Relaxed structures: Cmcm La3TaO7(110) on R-3m KLuS2(0001)

1 cell of La3TaO7(110) on 4 of KLuS2(0001), with [1-10] along [1-100]; the film is strained by +1.4% and +1.0% in the plane and −0.9% along its normal. The learned potential PET-MAD placed the film on the substrate, for up to three pairs of terminations. DFT then relaxed up to 6 Å on each side of the interface, with the rest of the substrate held and the rest of the film rigid, and the same atoms of each slab alone.

The interface (12 K, 18 La, 12 Lu, 42 O, 24 S and 6 Ta atoms), relaxed in r2SCAN+rVV10:
114
Lattice="-5.8923 -3.4019 0 3.9282 -6.8038 0 0 0 53.76" pbc="T T F"
K -0.019 -6.817 7.082
K -1.984 -3.416 7.082
S -1.97 -7.94 8.97
S -3.934 -4.538 8.97
S 0.002 -4.534 8.952
S -1.962 -1.132 8.952
Lu -0.021 -9.082 10.433
Lu -1.985 -5.68 10.433
Lu 1.976 -5.664 10.408
Lu 0.012 -2.262 10.408
S 0.007 -6.799 11.884
S -1.957 -3.397 11.884
S 1.955 -3.407 11.888
S -0.009 -0.005 11.888
K -1.964 -7.938 14.015
K -3.928 -4.536 14.015
K 0 -4.536 14.015
K -1.964 -1.134 14.015
S -1.964 -5.67 16.19
S 1.964 -5.67 16.19
S -3.928 -2.268 16.19
S 0 -2.268 16.19
Lu 0 -6.804 17.641
Lu -1.964 -3.402 17.641
Lu 1.964 -3.402 17.641
Lu 0 0 17.641
S -1.964 -7.938 19.092
S -3.928 -4.536 19.092
S 0 -4.536 19.092
S -1.964 -1.134 19.092
K -1.964 -5.67 21.267
K 1.964 -5.67 21.267
K -3.928 -2.268 21.267
K 0 -2.268 21.267
S -3.929 -6.801 23.43
S 0.007 -6.802 23.445
S 0 -0.007 23.444
S -1.962 -3.401 23.455
Lu -1.969 -7.942 24.87
Lu -3.928 -4.538 24.889
Lu -0.002 -4.537 24.891
Lu -1.949 -1.132 24.917
S 0.005 -9.036 26.299
S 1.939 -5.639 26.342
S 0.043 -2.298 26.328
S -1.983 -5.714 26.375
K -5.788 -3.366 28.404
K -2.057 -3.431 28.618
La 0 -6.902 28.743
La 1.933 -3.4 28.688
O 1.886 -7.765 29.187
O 0.208 -4.648 29.33
O -2.1 -7.854 29.575
O -4.132 -4.798 29.714
O -0.068 -7.13 31.261
La -1.518 -0.895 31.442
O -2.484 -5.958 31.517
O -2.363 -3.246 31.502
Ta -1.905 -7.865 31.635
O -1.192 -9.73 31.741
La -0.252 -4.623 31.711
Ta -3.825 -4.533 31.659
O 2.195 -5.204 31.886
O 0.45 -2.282 32.037
O -1.738 -7.618 33.566
O -3.6 -4.548 33.639
O 2.15 -7.785 33.754
O -0.002 -4.574 34.003
La -3.757 -2.177 34.253
La 2.14 -5.58 34.697
La 0.177 -2.179 34.698
La -1.782 -5.577 35.139
O -5.554 -3.219 35.343
O -3.772 -6.73 35.641
O 0.123 -7.024 35.845
O -2.082 -3.194 35.848
O 2.109 -5.895 37.423
O -0.459 -4.813 37.418
O -0.102 -2.058 37.426
La -5.228 -3.033 37.638
Ta 0.3 -6.644 37.789
Ta -1.663 -3.242 37.791
La 1.9 -3.454 37.942
O -1.508 -7.393 38.152
O -3.225 -4.426 38.153
O -2.867 -1.667 38.159
O 0.477 -6.259 39.732
O -1.246 -3.286 39.733
O -5.449 -3.155 39.938
O -3.668 -6.664 40.238
La -1.546 -0.901 40.441
La -1.541 -7.705 40.886
La -3.505 -4.304 40.887
La 0.428 -4.301 41.327
O -3.343 -1.943 41.531
O 2.535 -5.55 41.946
O -1.631 -5.439 41.865
O 0.154 -1.934 41.993
O 0.564 -6.103 43.74
O -3.873 -4.136 43.706
O 1.767 -3.481 43.669
Ta 0.508 -1.937 43.916
La -3.028 -1.761 43.852
Ta 2.313 -5.378 43.952
O -1.535 -8.215 44.078
O 3.08 -7.258 44.129
La -1.815 -5.706 44.243
O -1 -3.221 44.274
O 2.406 -5.277 45.847
O 0.625 -1.757 45.925
La -1.446 -9.643 46.122
O -3.177 -2.278 46.215
O -1.446 -5.226 46.407
La -1.135 -3.219 46.707

The strained slab of Cmcm La3TaO7(110) alone (18 La, 42 O and 6 Ta atoms), relaxed in r2SCAN+rVV10:
66
Lattice="-5.8923 -3.4019 0 3.9282 -6.8038 0 0 0 32" pbc="T T F"
La 0.011 -7.094 7.072
O 1.918 -7.826 7.362
O 0.227 -4.839 7.544
La 1.826 -3.248 7.651
O -2.111 -7.885 7.853
O -3.946 -4.408 7.95
O -0.046 -7.204 9.492
La -1.428 -0.927 9.543
O -2.527 -5.958 9.652
Ta -3.78 -4.371 9.849
O 0.592 -2.415 9.77
Ta -1.913 -7.878 9.872
La -0.321 -4.712 9.906
O 2.175 -5.163 10.032
O -2.286 -3.193 10.038
O -1.215 -9.729 10.123
O -1.751 -7.557 11.79
O 2.184 -7.761 11.922
O -3.721 -4.627 11.858
O -0.001 -4.56 12.196
La -3.759 -2.174 12.464
La 2.138 -5.577 12.909
La 0.175 -2.176 12.91
La -1.784 -5.574 13.351
O -5.556 -3.216 13.554
O -3.774 -6.727 13.852
O 0.121 -7.021 14.057
O -2.084 -3.191 14.059
O 2.108 -5.892 15.634
O -0.461 -4.81 15.63
O -0.103 -2.055 15.638
La -5.23 -3.03 15.85
Ta 0.299 -6.641 16.001
Ta -1.665 -3.239 16.003
La 1.898 -3.451 16.154
O -1.51 -7.39 16.363
O -3.227 -4.423 16.364
O -2.869 -1.664 16.371
O 0.476 -6.256 17.944
O -1.247 -3.283 17.945
O -5.451 -3.152 18.15
O -3.669 -6.661 18.45
La -1.548 -0.898 18.653
La -1.543 -7.702 19.098
La -3.506 -4.301 19.098
La 0.427 -4.298 19.539
O -3.345 -1.94 19.743
O -1.633 -5.436 20.077
O 2.533 -5.547 20.158
O 0.153 -1.931 20.205
O -3.875 -4.133 21.917
O 1.766 -3.478 21.881
O 0.562 -6.1 21.952
Ta 0.506 -1.934 22.128
La -3.03 -1.758 22.063
Ta 2.311 -5.375 22.164
O -1.537 -8.212 22.29
O 3.078 -7.255 22.341
La -1.817 -5.703 22.454
O -1.001 -3.218 22.485
O 2.405 -5.274 24.058
O 0.623 -1.754 24.137
La -1.447 -9.639 24.334
O -3.179 -2.275 24.427
O -1.448 -5.223 24.618
La -1.137 -3.216 24.918

The interface (12 K, 18 La, 12 Lu, 42 O, 24 S and 6 Ta atoms), relaxed in r2SCAN+rVV10:
114
Lattice="-5.8923 -3.4019 0 3.9282 -6.8038 0 0 0 56" pbc="T T F"
K -0.019 -6.817 7.59
K -1.984 -3.416 7.59
S -1.97 -7.94 9.479
S -3.934 -4.538 9.479
S 0.002 -4.534 9.461
S -1.962 -1.132 9.461
Lu -0.021 -9.082 10.941
Lu -1.985 -5.68 10.941
Lu 1.976 -5.664 10.917
Lu 0.012 -2.262 10.917
S 0.007 -6.799 12.393
S -1.957 -3.397 12.393
S 1.955 -3.407 12.397
S -0.009 -0.005 12.397
K -1.964 -7.938 14.523
K -3.928 -4.536 14.523
K 0 -4.536 14.523
K -1.964 -1.134 14.523
S -1.964 -5.67 16.698
S 1.964 -5.67 16.698
S -3.928 -2.268 16.698
S 0 -2.268 16.698
Lu 0 -6.804 18.149
Lu -1.964 -3.402 18.149
Lu 1.964 -3.402 18.149
Lu 0 0 18.149
S -1.964 -7.938 19.6
S -3.928 -4.536 19.6
S 0 -4.536 19.6
S -1.964 -1.134 19.6
K -1.964 -5.67 21.775
K 1.964 -5.67 21.775
K -3.928 -2.268 21.775
K 0 -2.268 21.775
S -0.018 -6.81 23.938
S -5.877 -3.414 23.948
S -3.93 -6.791 23.964
S -1.961 -3.411 23.96
Lu -1.972 -7.946 25.404
Lu 1.953 -7.937 25.377
Lu -3.919 -4.529 25.417
Lu 0.007 -4.544 25.401
S 1.951 -5.709 26.77
S -0.033 -9.057 26.88
S -1.927 -5.698 26.878
S 0.01 -2.221 26.863
K -1.934 -3.368 28.87
K -3.984 -6.597 29.165
La 3.805 -6.711 29.373
La 0.261 -6.628 29.399
O 2.223 -5.467 29.717
O -1.02 -8.281 30.197
O -1.96 -1.34 30.306
O -0.694 -4.814 30.51
O 1.58 -3.335 31.946
O 0.023 -0.409 31.871
O 1.24 -6.158 32.083
La -3.371 -4.328 32.187
La -2.133 -8.089 32.281
Ta 0.11 -4.592 32.308
Ta -1.855 -1.153 32.282
O -1.113 -2.979 32.608
O 0.339 -8.786 32.734
O -1.56 -5.727 32.851
O 2.318 -7.569 34.203
O 0.438 -4.598 34.257
O -3.692 -4.463 34.333
O -1.928 -8.053 34.598
La 0.21 -2.237 34.891
La -1.748 -5.641 35.336
La -3.713 -2.238 35.335
La 2.185 -5.637 35.777
O -1.587 -3.279 35.98
O 0.195 -6.789 36.278
O -4.007 -6.655 36.486
O 0.162 -0.28 36.483
O -2.384 -8.275 38.056
O -2.026 -5.519 38.064
O -3.744 -2.553 38.061
La -1.261 -3.093 38.276
Ta -3.588 -6.704 38.429
Ta -5.552 -3.302 38.427
La -0.025 -6.916 38.58
O 2.459 -7.452 38.789
O -4.792 -5.129 38.797
O 0.742 -4.486 38.79
O -1.447 -9.72 40.37
O -3.171 -6.748 40.371
O -1.481 -3.215 40.576
O 0.3 -6.724 40.876
La -3.471 -4.362 41.079
La 0.463 -4.364 41.525
La -1.502 -0.961 41.524
La -1.496 -7.762 41.965
O 0.624 -2.002 42.169
O 2.369 -5.494 42.565
O -1.83 -5.378 42.601
O -3.468 -2.348 42.577
O -0.178 -6.955 44.148
O 0.172 -4.251 44.125
O -1.509 -1.227 44.064
Ta -1.375 -5.428 44.508
La 0.822 -1.84 44.513
Ta -3.399 -2.038 44.557
La 2.108 -5.734 44.745
O -1.294 -9.485 44.757
O -2.911 -6.667 44.938
O -2.683 -3.865 44.936
O 1.027 -8.278 46.312
O -1.01 -5.359 46.421
O 0.766 -2.6 46.803
La -1.514 -3.135 47.177
La -2.981 -6.303 47.438
O -2.722 -4.489 48.421

The strained slab of Cmcm La3TaO7(110) alone (18 La, 42 O and 6 Ta atoms), relaxed in r2SCAN+rVV10:
66
Lattice="-5.8923 -3.4019 0 3.9282 -6.8038 0 0 0 33.6" pbc="T T F"
O 1.916 -6.351 6.76
La -0.316 -0.241 7.766
La 0.129 -6.723 8.039
O -1.472 -8.41 8.379
O -2.109 -1.447 8.777
O -0.674 -4.728 8.939
O 1.359 -6.065 10.275
O -0.034 -0.457 10.25
O 1.594 -3.284 10.441
La -3.328 -4.364 10.486
La -2.159 -8.11 10.689
Ta 0.132 -4.54 10.674
Ta -1.871 -1.176 10.709
O 0.273 -8.736 11.069
O -1.133 -2.969 11.067
O -1.518 -5.767 11.196
O 2.243 -7.553 12.608
O 0.435 -4.63 12.64
O -3.688 -4.45 12.661
O -1.931 -8.059 12.985
La 0.209 -2.234 13.266
La -1.749 -5.638 13.711
La -3.714 -2.235 13.711
La 2.184 -5.634 14.152
O -1.588 -3.276 14.356
O 0.194 -6.786 14.654
O -4.008 -6.652 14.861
O -5.731 -3.679 14.858
O -2.385 -8.272 16.432
O -2.027 -5.516 16.44
O -3.745 -2.55 16.436
La -1.262 -3.09 16.652
Ta -3.589 -6.7 16.804
Ta -5.553 -3.299 16.803
La -0.026 -6.913 16.956
O 2.458 -7.449 17.165
O -4.793 -5.126 17.173
O 0.741 -4.482 17.166
O -1.448 -9.717 18.745
O -3.172 -6.745 18.747
O -1.482 -3.212 18.952
O 0.299 -6.721 19.252
La -3.472 -4.359 19.455
La 0.462 -4.361 19.9
La -1.503 -0.958 19.899
La -1.497 -7.759 20.341
O 0.623 -1.999 20.544
O 2.368 -5.491 20.94
O -1.831 -5.375 20.977
O -3.469 -2.345 20.953
O -1.51 -1.224 22.439
O -0.179 -6.952 22.523
O 0.171 -4.248 22.501
Ta -1.376 -5.425 22.883
Ta -3.4 -2.035 22.932
La 0.821 -1.837 22.889
O -1.295 -9.482 23.133
La 2.107 -5.731 23.121
O -2.912 -6.664 23.314
O -2.684 -3.862 23.311
O 1.026 -8.275 24.687
O -1.011 -5.356 24.797
O 0.765 -2.597 25.179
La -1.515 -3.132 25.552
La -2.982 -6.3 25.814
O -2.723 -4.486 26.796
